Relaxed structures: KYRuH6

One point defect at a time was put into KYRuH6: Y vacancy; Y-on-Ru antisite. The perfect cell has 72 atoms. Its lattice was held, and the atoms relaxed.

KYRuH6 (F-43m), relaxed in HSE06:
{"group": "F-43m", "cell": {"a": 7.272}, "sites": [["H", "24g", 0.015, 0.25, 0.25], ["K", "4a", 0, 0, 0], ["Ru", "4c", 0.25, 0.25, 0.25], ["Y", "4b", 0, 0, 0.5]]}

A neutral Y vacancy in KYRuH6 (F-43m), 72-atom cell, spin-polarized, relaxed in HSE06:
{"group": "F-43m", "cell": {"a": 14.543}, "sites": [["H", "48h", 0.0035, 0.1262, 0.1262], ["H", "48h", 0.0072, 0.1252, 0.3748], ["H", "48h", 0.1118, 0.1118, 0.7732], ["H", "48h", 0.1255, 0.1255, 0.2578], ["K", "4a", 0, 0, 0], ["K", "4b", 0, 0, 0.5], ["K", "24g", 0.0133, 0.25, 0.75], ["Ru", "16e", 0.1106, 0.1106, 0.8894], ["Ru", "16e", 0.1252, 0.1252, 0.3748], ["Y", "4c", 0.25, 0.25, 0.25], ["Y", "24f", 0, 0, 0.2542]]}

A neutral Y vacancy in KYRuH6 (F-43m), 72-atom cell, spin-polarized, relaxed in PBEsol:
{"group": "F-43m", "cell": {"a": 14.442}, "sites": [["H", "48h", 0.0054, 0.1269, 0.1269], ["H", "48h", 0.0064, 0.1253, 0.3747], ["H", "48h", 0.1125, 0.1125, 0.7737], ["H", "48h", 0.1257, 0.1257, 0.2567], ["K", "4a", 0, 0, 0], ["K", "4b", 0, 0, 0.5], ["K", "24g", 0.0135, 0.25, 0.75], ["Ru", "16e", 0.1096, 0.1096, 0.8904], ["Ru", "16e", 0.1254, 0.1254, 0.3746], ["Y", "4c", 0.25, 0.25, 0.25], ["Y", "24f", 0, 0, 0.2539]]}

A neutral Y vacancy in KYRuH6 (F-43m), 72-atom cell, spin-polarized, relaxed in r2SCAN:
{"group": "F-43m", "cell": {"a": 14.571}, "sites": [["H", "48h", 0.0032, 0.1263, 0.1263], ["H", "48h", 0.0074, 0.1252, 0.3748], ["H", "48h", 0.1121, 0.1121, 0.773], ["H", "48h", 0.1256, 0.1256, 0.258], ["K", "4a", 0, 0, 0], ["K", "4b", 0, 0, 0.5], ["K", "24g", 0.013, 0.25, 0.75], ["Ru", "16e", 0.1107, 0.1107, 0.8893], ["Ru", "16e", 0.1253, 0.1253, 0.3747], ["Y", "4c", 0.25, 0.25, 0.25], ["Y", "24f", 0, 0, 0.2543]]}

A neutral Y-on-Ru antisite in KYRuH6 (F-43m), 72-atom cell, spin-polarized, relaxed in HSE06:
72
Lattice="-7.2717 0 -7.2717 0 -7.2717 -7.2717 -7.2717 -7.2717 0" pbc="T T T"
H -11.016 -9.145 -12.642
H -8.999 -5.493 -11.02
Y -10.888 -10.879 -10.883
K -7.264 -10.843 -10.856
K -10.837 -7.27 -10.867
Y -7.252 -7.251 -10.924
H -9.079 -9.086 -10.791
H -5.464 -5.405 -10.795
H -11.013 -12.626 -9.164
H -9.071 -10.793 -9.084
H -10.786 -9.085 -9.078
Ru -9.076 -9.085 -9.083
H -7.371 -9.088 -9.085
H -9.073 -7.378 -9.078
H -5.434 -7.127 -9.135
H -7.142 -5.455 -9.065
Ru -5.432 -5.42 -9.1
H -5.408 -3.717 -9.071
H -11.04 -5.513 -9.001
H -2.376 -7.059 -8.742
H -7.388 -2.47 -8.43
H -9.065 -9.08 -7.376
H -5.38 -5.465 -7.374
K -10.817 -10.879 -7.259
H -2.311 -8.762 -7.253
Y -10.902 -7.282 -7.284
K -7.252 -7.322 -7.332
Y -7.246 -10.933 -7.241
H -9.047 -5.447 -7.172
H -1.748 -5.432 -7.151
H -5.407 -1.82 -7.189
H -5.438 -9.141 -7.123
Y -3.669 -7.121 -7.1
Y -6.965 -3.86 -7.053
H -8.979 -11.046 -5.491
H -7.15 -9.071 -5.459
H -11.037 -8.991 -5.521
H -5.383 -7.381 -5.489
H -9.048 -7.14 -5.48
H -0.042 -5.477 -5.451
H -10.746 -5.433 -5.475
Ru -9.051 -5.434 -5.469
H -7.332 -5.426 -5.472
H -9.054 -3.728 -5.457
H -7.168 -1.844 -5.475
Ru -5.459 -1.786 -5.486
H -5.494 -0.09 -5.508
H -5.462 -10.797 -5.402
Ru -5.443 -9.101 -5.421
H -1.762 -7.176 -5.414
Ru -1.74 -5.47 -5.45
H -3.465 -5.446 -5.437
H -5.392 -3.511 -5.427
Y -6.957 -6.975 -3.93
H -2.238 -2.174 -3.912
H -9.055 -5.425 -3.76
H -5.494 -1.732 -3.785
H -5.456 -9.048 -3.71
K -10.89 -7.254 -3.657
Y -3.701 -3.688 -3.67
K -0.041 -3.577 -3.56
H -5.389 -5.401 -3.503
H -2.17 -3.71 -2.129
H -3.769 -2.064 -2.131
Y -1.733 -1.664 -1.992
H -5.461 -7.193 -1.843
H -7.175 -5.464 -1.839
Ru -5.467 -5.483 -1.784
H -5.486 -3.784 -1.731
H -5.494 -5.509 -0.088
K -0.076 -0.092 -0.075
K -3.583 -3.601 -0.035

A neutral Y-on-Ru antisite in KYRuH6 (F-43m), 72-atom cell, spin-polarized, relaxed in PBEsol:
72
Lattice="-7.2209 0 -7.2209 0 -7.2209 -7.2209 -7.2209 -7.2209 0" pbc="T T T"
H -10.923 -9.077 -12.579
H -8.979 -7.143 -12.599
H -8.957 -5.444 -10.919
Y -10.819 -10.813 -10.809
K -7.221 -10.772 -10.784
K -10.767 -7.228 -10.79
Y -7.207 -7.208 -10.842
H -9.021 -9.028 -10.724
H -5.421 -5.386 -10.732
H -10.929 -12.575 -9.069
H -5.405 -7.104 -9.062
H -9.015 -10.74 -9.015
H -10.732 -9.029 -9.011
Ru -9.02 -9.03 -9.014
H -7.312 -9.035 -9.014
H -9.016 -7.321 -9.011
H -7.118 -5.423 -9.017
Ru -5.404 -5.395 -9.034
H -5.374 -3.69 -9.009
H -10.941 -5.455 -8.947
H -2.321 -6.977 -8.675
H -7.228 -2.388 -8.446
H -9.01 -9.026 -7.304
K -7.214 -7.268 -7.277
H -5.365 -5.428 -7.308
Y -7.205 -10.853 -7.195
K -10.761 -10.811 -7.206
H -2.224 -8.724 -7.219
Y -10.832 -7.231 -7.225
H -5.408 -9.08 -7.095
Y -3.647 -7.09 -7.064
H -9.018 -5.419 -7.133
H -1.752 -5.401 -7.11
H -5.377 -1.809 -7.141
Y -6.961 -3.808 -7.035
H -5.334 -7.328 -5.47
H -7.295 -5.37 -5.456
H -3.727 -1.74 -5.454
H -5.448 -0.081 -5.452
H -5.422 -10.742 -5.372
H -7.116 -9.009 -5.424
Ru -5.405 -9.043 -5.392
H -8.993 -7.108 -5.443
H -10.707 -5.399 -5.426
Ru -9.01 -5.398 -5.428
H -3.467 -5.417 -5.395
Ru -1.743 -5.433 -5.405
H -0.042 -5.432 -5.406
H -9.02 -3.691 -5.409
H -1.725 -3.733 -5.433
H -5.373 -3.505 -5.39
H -7.138 -1.819 -5.425
Ru -5.425 -1.78 -5.436
Y -6.886 -6.895 -3.933
H -2.214 -2.16 -3.91
H -5.405 -8.989 -3.678
H -8.996 -5.384 -3.716
H -5.446 -1.739 -3.73
K -10.803 -7.221 -3.615
Y -3.668 -3.67 -3.644
H -5.335 -5.345 -3.484
K -0.04 -3.55 -3.541
H -2.099 -3.661 -2.071
H -3.7 -2.029 -2.084
Y -1.659 -1.604 -2.023
H -5.412 -7.149 -1.825
H -7.134 -5.416 -1.823
Ru -5.423 -5.436 -1.77
H -5.436 -3.733 -1.727
H -5.449 -5.463 -0.07
K -0.073 -0.082 -0.07
K -3.554 -3.563 -0.044

A neutral Y-on-Ru antisite in KYRuH6 (F-43m), 72-atom cell, spin-polarized, relaxed in r2SCAN:
72
Lattice="-7.2854 0 -7.2854 0 -7.2854 -7.2854 -7.2854 -7.2854 0" pbc="T T T"
H -11.04 -9.162 -12.669
H -9.021 -5.503 -11.041
Y -10.908 -10.9 -10.904
K -7.279 -10.865 -10.877
K -10.86 -7.285 -10.887
Y -7.267 -7.267 -10.942
H -9.097 -9.104 -10.808
H -5.473 -5.419 -10.813
H -11.038 -12.652 -9.178
H -5.447 -7.14 -9.151
H -9.089 -10.812 -9.1
H -10.805 -9.104 -9.095
Ru -9.094 -9.104 -9.099
H -7.388 -9.107 -9.102
H -9.091 -7.396 -9.095
H -7.155 -5.469 -9.087
Ru -5.444 -5.432 -9.119
H -5.414 -3.729 -9.091
H -11.062 -5.521 -9.02
H -2.379 -7.074 -8.758
H -7.399 -2.472 -8.448
H -9.083 -9.099 -7.391
H -5.392 -5.477 -7.39
Y -7.261 -10.953 -7.256
K -10.84 -10.901 -7.272
H -2.306 -8.778 -7.278
Y -10.922 -7.295 -7.297
K -7.268 -7.335 -7.345
H -9.07 -5.46 -7.183
H -1.751 -5.441 -7.16
H -5.415 -1.821 -7.197
H -5.45 -9.159 -7.136
Y -3.674 -7.138 -7.114
Y -6.98 -3.866 -7.069
H -7.162 -9.092 -5.474
H -11.061 -9.012 -5.53
H -5.392 -7.4 -5.502
H -9.07 -7.151 -5.495
Ru -1.746 -5.48 -5.458
H -0.048 -5.486 -5.459
H -10.769 -5.444 -5.485
Ru -9.075 -5.444 -5.48
H -7.353 -5.434 -5.486
H -1.715 -3.784 -5.5
H -9.077 -3.738 -5.464
H -7.18 -1.843 -5.481
Ru -5.469 -1.789 -5.494
H -5.503 -0.094 -5.515
H -5.472 -10.817 -5.414
Ru -5.454 -9.121 -5.433
H -1.766 -7.187 -5.421
H -3.472 -5.457 -5.445
H -5.404 -3.516 -5.436
Y -6.967 -6.983 -3.943
H -2.241 -2.178 -3.921
H -9.076 -5.431 -3.77
H -5.505 -1.739 -3.792
H -5.462 -9.069 -3.721
K -10.908 -7.271 -3.66
Y -3.705 -3.695 -3.675
K -0.042 -3.583 -3.566
H -5.397 -5.408 -3.505
H -2.166 -3.707 -2.129
H -3.762 -2.062 -2.132
Y -1.722 -1.657 -2.006
H -5.467 -7.204 -1.842
H -7.185 -5.47 -1.838
Ru -5.477 -5.492 -1.785
H -5.496 -3.792 -1.736
H -5.503 -5.518 -0.089
K -0.077 -0.093 -0.074
K -3.587 -3.603 -0.038
